Relaxed structures from a DFT study of B on Ga's site at the threading mixed (a+c) dislocation in GaN (P63mc)

They can include metastable forms and reference structures, such as a clean host or a free molecule. Learned potentials proposed many of the starting structures, and made any amorphous part.

The defect in the perfect supercell (BGa335N336, charge -2), relaxed in r2SCAN:
672
Lattice="17.5099 -19.2996 0 20.6935 19.2996 0 0 0 10.3674" pbc="T T T"
N 17.51 -17.462 1.667
N 15.918 -14.716 1.94
N 19.101 -14.716 1.94
N 22.279 -14.709 1.948
N 11.147 -11.95 1.947
N 14.334 -11.959 1.946
N 17.51 -11.958 1.948
N 20.685 -11.959 1.946
N 23.873 -11.951 1.948
N 9.553 -9.191 1.948
N 12.739 -9.197 1.947
N 15.92 -9.197 1.948
N 19.099 -9.198 1.948
N 22.28 -9.198 1.947
N 25.466 -9.193 1.948
N 7.958 -6.431 1.948
N 11.144 -6.436 1.948
N 14.327 -6.438 1.948
N 17.509 -6.438 1.948
N 20.692 -6.438 1.948
N 23.875 -6.437 1.948
N 27.061 -6.434 1.948
N 30.246 -6.43 1.948
N 6.364 -3.672 1.948
N 9.549 -3.676 1.948
N 12.733 -3.678 1.948
N 15.917 -3.679 1.948
N 19.101 -3.679 1.948
N 22.285 -3.679 1.948
N 25.47 -3.678 1.948
N 28.655 -3.675 1.948
N 31.84 -3.671 1.948
N 1.583 -0.913 1.94
N 4.768 -0.915 1.948
N 7.953 -0.919 1.948
N 11.139 -0.92 1.948
N 14.324 -0.921 1.948
N 17.509 -0.921 1.948
N 20.694 -0.921 1.948
N 23.879 -0.92 1.948
N 27.065 -0.92 1.948
N 30.251 -0.918 1.948
N 33.436 -0.914 1.948
N 36.621 -0.913 1.94
N 3.174 1.843 1.94
N 6.354 1.836 1.946
N 9.543 1.837 1.947
N 12.73 1.837 1.948
N 15.916 1.837 1.948
N 19.102 1.837 1.948
N 22.287 1.837 1.948
N 25.474 1.837 1.948
N 28.661 1.837 1.947
N 31.85 1.837 1.946
N 35.03 1.843 1.94
N 7.954 4.593 1.948
N 11.139 4.594 1.948
N 14.324 4.595 1.948
N 17.509 4.595 1.948
N 20.694 4.595 1.948
N 23.879 4.595 1.948
N 27.064 4.595 1.948
N 30.25 4.594 1.948
N 33.434 4.592 1.948
N 9.548 7.351 1.948
N 12.733 7.353 1.948
N 15.918 7.354 1.948
N 19.102 7.354 1.948
N 22.286 7.354 1.948
N 25.471 7.354 1.948
N 28.655 7.353 1.948
N 11.142 10.11 1.948
N 14.327 10.113 1.948
N 17.511 10.113 1.948
N 20.694 10.113 1.948
N 23.878 10.113 1.948
N 27.061 10.113 1.948
N 15.921 12.874 1.947
N 19.103 12.872 1.948
N 22.285 12.872 1.948
N 25.467 12.874 1.947
N 17.515 15.636 1.946
N 20.694 15.63 1.948
N 23.872 15.636 1.946
Ga 17.51 -15.664 2.51
Ga 1.557 0.939 2.51
Ga 36.647 0.94 2.51
Ga 14.33 -15.626 2.59
Ga 20.69 -15.626 2.59
Ga 12.739 -12.87 2.586
Ga 15.923 -12.883 2.585
Ga 19.096 -12.883 2.585
Ga 22.281 -12.871 2.586
Ga 11.144 -10.112 2.586
Ga 14.33 -10.12 2.585
Ga 17.509 -10.119 2.586
Ga 20.689 -10.12 2.585
Ga 23.874 -10.113 2.586
Ga 27.06 -10.11 2.586
Ga 9.55 -7.352 2.586
Ga 12.735 -7.358 2.586
Ga 15.918 -7.359 2.586
Ga 19.1 -7.359 2.586
Ga 22.283 -7.358 2.586
Ga 25.469 -7.354 2.586
Ga 28.654 -7.351 2.586
Ga 4.769 -4.587 2.585
Ga 7.955 -4.593 2.586
Ga 11.141 -4.597 2.586
Ga 14.325 -4.599 2.586
Ga 17.509 -4.599 2.586
Ga 20.693 -4.599 2.586
Ga 23.877 -4.598 2.586
Ga 27.063 -4.595 2.586
Ga 30.249 -4.592 2.586
Ga 3.172 -1.826 2.585
Ga 6.359 -1.834 2.586
Ga 9.546 -1.838 2.586
Ga 12.731 -1.84 2.586
Ga 15.916 -1.84 2.586
Ga 19.101 -1.84 2.586
Ga 22.286 -1.84 2.586
Ga 25.472 -1.839 2.586
Ga 28.658 -1.837 2.586
Ga 31.844 -1.833 2.586
Ga 35.031 -1.825 2.586
Ga 4.759 0.922 2.585
Ga 7.948 0.92 2.585
Ga 11.136 0.919 2.586
Ga 14.323 0.918 2.586
Ga 17.509 0.918 2.586
Ga 20.694 0.918 2.586
Ga 23.88 0.918 2.586
Ga 27.067 0.919 2.586
Ga 30.255 0.921 2.585
Ga 33.444 0.923 2.585
Ga 6.362 3.674 2.586
Ga 9.546 3.675 2.586
Ga 12.732 3.676 2.586
Ga 15.917 3.676 2.586
Ga 19.102 3.676 2.586
Ga 22.287 3.676 2.586
Ga 25.472 3.676 2.586
Ga 28.657 3.676 2.586
Ga 31.842 3.674 2.586
Ga 7.956 6.431 2.586
Ga 11.141 6.433 2.586
Ga 14.325 6.434 2.586
Ga 17.51 6.434 2.586
Ga 20.694 6.434 2.586
Ga 23.878 6.434 2.586
Ga 27.063 6.434 2.586
Ga 30.247 6.432 2.586
Ga 12.735 9.192 2.586
Ga 15.919 9.193 2.586
Ga 19.102 9.193 2.586
Ga 22.286 9.193 2.586
Ga 25.469 9.192 2.586
Ga 28.653 9.191 2.586
Ga 14.33 11.952 2.586
Ga 17.511 11.952 2.586
Ga 20.694 11.952 2.586
Ga 23.876 11.952 2.586
Ga 27.058 11.952 2.586
Ga 15.925 14.713 2.585
Ga 19.103 14.711 2.586
Ga 22.285 14.711 2.586
Ga 20.694 17.466 2.59
N 14.332 -15.627 4.544
N 17.51 -15.644 4.48
N 20.687 -15.627 4.544
N 12.737 -12.87 4.539
N 15.922 -12.881 4.54
N 19.098 -12.882 4.54
N 22.282 -12.87 4.539
N 11.144 -10.112 4.54
N 14.328 -10.119 4.539
N 17.509 -10.118 4.539
N 20.69 -10.119 4.539
N 23.875 -10.113 4.54
N 27.06 -10.11 4.54
N 9.549 -7.352 4.54
N 12.735 -7.357 4.54
N 15.918 -7.358 4.54
N 19.101 -7.358 4.54
N 22.284 -7.358 4.54
N 25.469 -7.354 4.54
N 28.654 -7.351 4.54
N 4.769 -4.588 4.539
N 7.955 -4.593 4.54
N 11.14 -4.597 4.54
N 14.325 -4.598 4.54
N 17.509 -4.599 4.54
N 20.693 -4.599 4.54
N 23.878 -4.598 4.54
N 27.063 -4.595 4.54
N 30.249 -4.592 4.54
N 3.173 -1.827 4.54
N 6.36 -1.835 4.539
N 9.546 -1.838 4.54
N 12.731 -1.839 4.54
N 15.916 -1.84 4.54
N 19.101 -1.84 4.54
N 22.286 -1.84 4.54
N 25.472 -1.839 4.54
N 28.658 -1.836 4.54
N 31.843 -1.834 4.539
N 35.031 -1.827 4.541
N 1.574 0.929 4.479
N 4.761 0.923 4.54
N 7.949 0.92 4.539
N 11.137 0.919 4.54
N 14.323 0.918 4.54
N 17.509 0.918 4.54
N 20.694 0.918 4.54
N 23.88 0.919 4.54
N 27.067 0.919 4.54
N 30.254 0.921 4.54
N 33.443 0.923 4.541
N 36.629 0.93 4.48
N 6.362 3.674 4.539
N 9.547 3.675 4.54
N 12.732 3.676 4.54
N 15.917 3.676 4.54
N 19.102 3.676 4.54
N 22.287 3.676 4.54
N 25.471 3.676 4.54
N 28.656 3.676 4.54
N 31.841 3.675 4.539
N 7.957 6.431 4.539
N 11.142 6.433 4.54
N 14.326 6.434 4.54
N 17.51 6.434 4.54
N 20.694 6.434 4.54
N 23.878 6.434 4.54
N 27.062 6.434 4.54
N 30.246 6.433 4.539
N 12.736 9.192 4.54
N 15.919 9.193 4.54
N 19.102 9.193 4.54
N 22.286 9.193 4.54
N 25.469 9.192 4.54
N 28.652 9.191 4.54
N 14.33 11.952 4.54
N 17.512 11.951 4.54
N 20.694 11.951 4.539
N 23.876 11.951 4.54
N 27.058 11.951 4.54
N 15.925 14.712 4.54
N 19.103 14.71 4.539
N 22.284 14.71 4.539
N 20.694 17.469 4.544
Ga 17.51 -17.462 5.152
Ga 15.936 -14.723 5.172
Ga 19.083 -14.723 5.172
Ga 22.28 -14.708 5.177
Ga 14.332 -11.958 5.179
Ga 17.51 -11.956 5.178
Ga 20.687 -11.958 5.179
Ga 23.873 -11.951 5.178
Ga 11.146 -11.95 5.178
Ga 9.552 -9.191 5.178
Ga 12.738 -9.196 5.178
Ga 15.919 -9.197 5.178
Ga 19.1 -9.197 5.178
Ga 22.281 -9.197 5.178
Ga 25.467 -9.192 5.178
Ga 7.958 -6.432 5.178
Ga 11.143 -6.436 5.178
Ga 14.326 -6.437 5.178
Ga 17.509 -6.438 5.178
Ga 20.692 -6.438 5.178
Ga 23.876 -6.437 5.178
Ga 27.061 -6.433 5.178
Ga 30.246 -6.431 5.178
Ga 6.363 -3.673 5.178
Ga 9.548 -3.676 5.178
Ga 12.733 -3.678 5.178
Ga 15.917 -3.679 5.178
Ga 19.101 -3.679 5.178
Ga 22.285 -3.679 5.178
Ga 25.47 -3.677 5.178
Ga 28.656 -3.675 5.178
Ga 31.841 -3.672 5.178
Ga 1.585 -0.894 5.172
Ga 4.768 -0.915 5.178
Ga 7.953 -0.918 5.178
Ga 11.139 -0.92 5.178
Ga 14.324 -0.921 5.178
Ga 17.509 -0.921 5.178
Ga 20.694 -0.921 5.178
Ga 23.879 -0.92 5.178
Ga 27.064 -0.919 5.178
Ga 30.25 -0.917 5.178
Ga 33.435 -0.915 5.178
Ga 36.618 -0.894 5.172
Ga 3.159 1.831 5.172
Ga 6.355 1.837 5.179
Ga 9.543 1.837 5.178
Ga 12.73 1.837 5.178
Ga 15.916 1.837 5.178
Ga 19.102 1.837 5.178
Ga 22.287 1.837 5.178
Ga 25.473 1.837 5.178
Ga 28.66 1.838 5.178
Ga 31.848 1.838 5.179
Ga 35.045 1.832 5.172
Ga 7.954 4.593 5.178
Ga 11.14 4.594 5.178
Ga 14.325 4.595 5.178
Ga 17.509 4.595 5.178
Ga 20.694 4.595 5.178
Ga 23.879 4.595 5.178
Ga 27.064 4.595 5.178
Ga 30.249 4.594 5.178
Ga 33.433 4.592 5.177
Ga 9.549 7.351 5.178
Ga 12.734 7.353 5.178
Ga 15.918 7.354 5.178
Ga 19.102 7.354 5.178
Ga 22.286 7.354 5.178
Ga 25.47 7.353 5.178
Ga 28.654 7.353 5.178
Ga 11.143 10.11 5.178
Ga 14.327 10.113 5.178
Ga 17.511 10.113 5.178
Ga 20.694 10.113 5.178
Ga 23.877 10.112 5.178
Ga 27.06 10.112 5.178
Ga 15.921 12.873 5.178
Ga 19.103 12.872 5.178
Ga 22.285 12.872 5.178
Ga 25.466 12.873 5.178
Ga 17.516 15.635 5.179
Ga 20.694 15.63 5.177
Ga 23.872 15.634 5.179
N 17.51 -17.462 7.084
N 15.943 -14.729 7.139
N 19.076 -14.729 7.139
N 22.277 -14.71 7.129
N 11.148 -11.951 7.131
N 14.336 -11.962 7.134
N 17.51 -11.957 7.13
N 20.683 -11.962 7.134
N 23.872 -11.952 7.131
N 9.553 -9.191 7.132
N 12.74 -9.198 7.132
N 15.92 -9.198 7.132
N 19.099 -9.198 7.132
N 22.279 -9.199 7.132
N 25.466 -9.193 7.132
N 7.958 -6.431 7.132
N 11.144 -6.436 7.132
N 14.327 -6.438 7.132
N 17.509 -6.438 7.132
N 20.692 -6.438 7.132
N 23.875 -6.438 7.132
N 27.061 -6.434 7.132
N 30.246 -6.43 7.132
N 6.363 -3.672 7.132
N 9.549 -3.676 7.132
N 12.733 -3.678 7.132
N 15.917 -3.679 7.132
N 19.101 -3.679 7.132
N 22.285 -3.679 7.132
N 25.47 -3.678 7.132
N 28.655 -3.675 7.132
N 31.841 -3.671 7.132
N 1.584 -0.885 7.139
N 4.768 -0.915 7.13
N 7.953 -0.919 7.132
N 11.139 -0.92 7.132
N 14.324 -0.921 7.132
N 17.509 -0.921 7.132
N 20.694 -0.921 7.132
N 23.879 -0.92 7.132
N 27.065 -0.92 7.132
N 30.251 -0.918 7.132
N 33.436 -0.914 7.13
N 36.62 -0.885 7.139
N 3.15 1.828 7.139
N 6.35 1.836 7.134
N 9.541 1.836 7.132
N 12.729 1.837 7.132
N 15.916 1.837 7.132
N 19.102 1.837 7.132
N 22.287 1.837 7.132
N 25.474 1.837 7.132
N 28.662 1.837 7.132
N 31.853 1.836 7.134
N 35.053 1.828 7.139
N 7.952 4.592 7.131
N 11.139 4.594 7.132
N 14.324 4.595 7.132
N 17.509 4.595 7.132
N 20.694 4.595 7.132
N 23.879 4.595 7.132
N 27.065 4.595 7.132
N 30.251 4.593 7.132
N 33.436 4.591 7.129
N 9.548 7.351 7.132
N 12.733 7.353 7.132
N 15.918 7.354 7.132
N 19.102 7.354 7.132
N 22.286 7.354 7.132
N 25.471 7.354 7.132
N 28.656 7.352 7.132
N 11.142 10.11 7.132
N 14.327 10.114 7.132
N 17.511 10.114 7.132
N 20.694 10.114 7.132
N 23.878 10.113 7.132
N 27.061 10.113 7.132
N 15.922 12.876 7.132
N 19.103 12.874 7.132
N 22.285 12.874 7.132
N 25.466 12.875 7.132
N 17.517 15.64 7.134
N 20.694 15.633 7.129
N 23.871 15.639 7.134
Ga 17.51 -15.682 7.817
Ga 14.334 -15.628 7.763
Ga 20.685 -15.629 7.763
Ga 12.739 -12.872 7.77
Ga 15.927 -12.889 7.77
Ga 19.092 -12.889 7.77
Ga 22.28 -12.873 7.77
Ga 11.145 -10.113 7.77
Ga 14.331 -10.122 7.771
Ga 17.509 -10.121 7.77
Ga 20.688 -10.122 7.771
Ga 23.874 -10.114 7.77
Ga 27.06 -10.11 7.77
Ga 9.55 -7.353 7.77
Ga 12.736 -7.358 7.77
Ga 15.918 -7.359 7.77
Ga 19.1 -7.359 7.77
Ga 22.283 -7.359 7.77
Ga 25.468 -7.354 7.77
Ga 28.654 -7.351 7.77
Ga 4.768 -4.585 7.771
Ga 7.955 -4.593 7.77
Ga 11.141 -4.597 7.77
Ga 14.325 -4.599 7.77
Ga 17.509 -4.599 7.77
Ga 20.693 -4.599 7.77
Ga 23.877 -4.598 7.77
Ga 27.063 -4.595 7.77
Ga 30.249 -4.591 7.77
Ga 3.169 -1.819 7.77
Ga 6.358 -1.833 7.77
Ga 9.545 -1.838 7.77
Ga 12.731 -1.84 7.77
Ga 15.916 -1.84 7.77
Ga 19.101 -1.84 7.77
Ga 22.286 -1.84 7.77
Ga 25.472 -1.839 7.77
Ga 28.658 -1.836 7.77
Ga 31.845 -1.833 7.77
Ga 35.034 -1.818 7.77
Ga 1.541 0.948 7.817
Ga 4.751 0.921 7.77
Ga 7.946 0.919 7.771
Ga 11.135 0.918 7.77
Ga 14.323 0.918 7.77
Ga 17.509 0.918 7.77
Ga 20.694 0.918 7.77
Ga 23.881 0.918 7.77
Ga 27.068 0.919 7.77
Ga 30.258 0.92 7.771
Ga 33.452 0.922 7.77
Ga 36.662 0.948 7.818
Ga 6.359 3.674 7.77
Ga 9.545 3.675 7.77
Ga 12.731 3.676 7.77
Ga 15.917 3.676 7.77
Ga 19.102 3.676 7.77
Ga 22.287 3.676 7.77
Ga 25.472 3.676 7.77
Ga 28.658 3.676 7.77
Ga 31.844 3.675 7.77
Ga 7.955 6.431 7.77
Ga 11.141 6.433 7.77
Ga 14.325 6.434 7.77
Ga 17.51 6.434 7.77
Ga 20.694 6.434 7.77
Ga 23.878 6.434 7.77
Ga 27.063 6.434 7.77
Ga 30.248 6.432 7.77
Ga 12.735 9.193 7.77
Ga 15.919 9.193 7.77
Ga 19.102 9.193 7.77
Ga 22.286 9.193 7.77
Ga 25.469 9.193 7.77
Ga 28.653 9.191 7.77
Ga 14.33 11.953 7.77
Ga 17.512 11.953 7.77
Ga 20.694 11.953 7.77
Ga 23.876 11.953 7.77
Ga 27.058 11.952 7.77
Ga 15.926 14.716 7.771
Ga 19.104 14.713 7.77
Ga 22.283 14.712 7.77
Ga 20.694 17.471 7.763
N 14.331 -15.626 9.712
N 20.689 -15.627 9.712
N 12.74 -12.874 9.723
N 15.94 -12.928 9.724
N 19.079 -12.929 9.724
N 22.279 -12.875 9.723
N 11.145 -10.113 9.723
N 14.335 -10.134 9.724
N 17.509 -10.132 9.724
N 20.684 -10.135 9.724
N 23.874 -10.114 9.723
N 27.06 -10.11 9.723
N 9.549 -7.352 9.723
N 12.736 -7.362 9.724
N 15.918 -7.363 9.724
N 19.1 -7.364 9.724
N 22.282 -7.363 9.724
N 25.469 -7.354 9.723
N 28.656 -7.35 9.724
N 4.759 -4.575 9.724
N 7.951 -4.59 9.724
N 11.139 -4.598 9.724
N 14.325 -4.6 9.724
N 17.509 -4.601 9.724
N 20.693 -4.601 9.724
N 23.878 -4.599 9.724
N 27.065 -4.594 9.724
N 30.253 -4.589 9.724
N 3.141 -1.788 9.724
N 6.348 -1.828 9.724
N 9.541 -1.836 9.724
N 12.729 -1.839 9.724
N 15.916 -1.841 9.724
N 19.101 -1.841 9.724
N 22.287 -1.841 9.724
N 25.474 -1.839 9.724
N 28.663 -1.835 9.724
N 31.856 -1.827 9.724
N 35.062 -1.787 9.724
N 4.711 0.93 9.724
N 7.933 0.922 9.725
N 11.131 0.919 9.724
N 14.321 0.918 9.724
N 17.508 0.918 9.724
N 20.695 0.918 9.724
N 23.882 0.919 9.724
N 27.072 0.92 9.724
N 30.271 0.923 9.725
N 33.493 0.931 9.724
N 6.357 3.674 9.723
N 9.545 3.675 9.723
N 12.731 3.676 9.723
N 15.916 3.676 9.723
N 19.102 3.676 9.723
N 22.287 3.676 9.723
N 25.473 3.676 9.723
N 28.659 3.676 9.723
N 31.846 3.675 9.723
N 7.954 6.43 9.723
N 11.141 6.433 9.723
N 14.325 6.434 9.723
N 17.51 6.434 9.723
N 20.694 6.435 9.723
N 23.879 6.434 9.723
N 27.063 6.434 9.723
N 30.248 6.432 9.723
N 12.736 9.194 9.724
N 15.919 9.194 9.723
N 19.102 9.194 9.723
N 22.286 9.194 9.723
N 25.469 9.193 9.723
N 28.652 9.192 9.723
N 14.333 11.956 9.724
N 17.512 11.954 9.723
N 20.694 11.954 9.723
N 23.875 11.953 9.723
N 27.055 11.956 9.724
N 15.935 14.726 9.725
N 19.105 14.715 9.723
N 22.282 14.715 9.723
N 20.694 17.467 9.712
N 17.51 -15.896 9.805
N 1.356 1.055 9.805
N 36.847 1.055 9.805
B 17.51 -17.462 10.356
Ga 15.948 -14.785 10.361
Ga 19.072 -14.785 10.361
Ga 22.274 -14.712 10.362
Ga 11.149 -11.952 10.362
Ga 14.345 -11.98 10.36
Ga 17.51 -11.975 10.363
Ga 20.674 -11.98 10.36
Ga 23.87 -11.953 10.362
Ga 9.553 -9.191 10.362
Ga 12.742 -9.203 10.361
Ga 15.921 -9.204 10.362
Ga 19.098 -9.204 10.362
Ga 22.277 -9.204 10.361
Ga 25.466 -9.193 10.362
Ga 7.956 -6.43 10.362
Ga 11.144 -6.438 10.362
Ga 14.327 -6.44 10.362
Ga 17.509 -6.441 10.362
Ga 20.691 -6.44 10.362
Ga 23.874 -6.439 10.362
Ga 27.061 -6.433 10.362
Ga 30.248 -6.428 10.362
Ga 6.358 -3.668 10.362
Ga 9.547 -3.676 10.362
Ga 12.732 -3.679 10.362
Ga 15.917 -3.68 10.362
Ga 19.101 -3.68 10.362
Ga 22.285 -3.68 10.362
Ga 25.47 -3.678 10.362
Ga 28.658 -3.674 10.362
Ga 31.846 -3.667 10.362
Ga 1.537 -0.853 10.361
Ga 4.753 -0.906 10.363
Ga 7.947 -0.917 10.362
Ga 11.136 -0.92 10.362
Ga 14.323 -0.921 10.362
Ga 17.509 -0.921 10.362
Ga 20.694 -0.921 10.362
Ga 23.88 -0.92 10.362
Ga 27.067 -0.919 10.362
Ga 30.257 -0.916 10.362
Ga 33.451 -0.905 10.363
Ga 36.667 -0.853 10.362
Ga 6.33 1.837 10.36
Ga 9.535 1.837 10.361
Ga 12.727 1.837 10.361
Ga 15.915 1.837 10.362
Ga 19.102 1.837 10.362
Ga 22.288 1.837 10.362
Ga 25.476 1.837 10.361
Ga 28.669 1.837 10.361
Ga 31.874 1.838 10.36
Ga 3.099 1.852 10.361
Ga 35.104 1.853 10.362
Ga 7.951 4.591 10.362
Ga 11.138 4.594 10.362
Ga 14.324 4.595 10.362
Ga 17.509 4.596 10.362
Ga 20.694 4.596 10.362
Ga 23.88 4.595 10.362
Ga 27.066 4.594 10.362
Ga 30.252 4.593 10.362
Ga 33.439 4.589 10.362
Ga 9.547 7.351 10.362
Ga 12.733 7.354 10.362
Ga 15.918 7.354 10.362
Ga 19.102 7.355 10.362
Ga 22.286 7.354 10.362
Ga 25.471 7.354 10.362
Ga 28.656 7.353 10.361
Ga 11.143 10.111 10.362
Ga 14.329 10.116 10.361
Ga 17.511 10.115 10.362
Ga 20.694 10.114 10.362
Ga 23.877 10.114 10.362
Ga 27.06 10.115 10.361
Ga 15.925 12.881 10.361
Ga 19.103 12.876 10.362
Ga 22.285 12.876 10.362
Ga 25.463 12.88 10.361
Ga 20.694 15.637 10.362
Ga 17.528 15.657 10.36
Ga 23.859 15.656 10.36
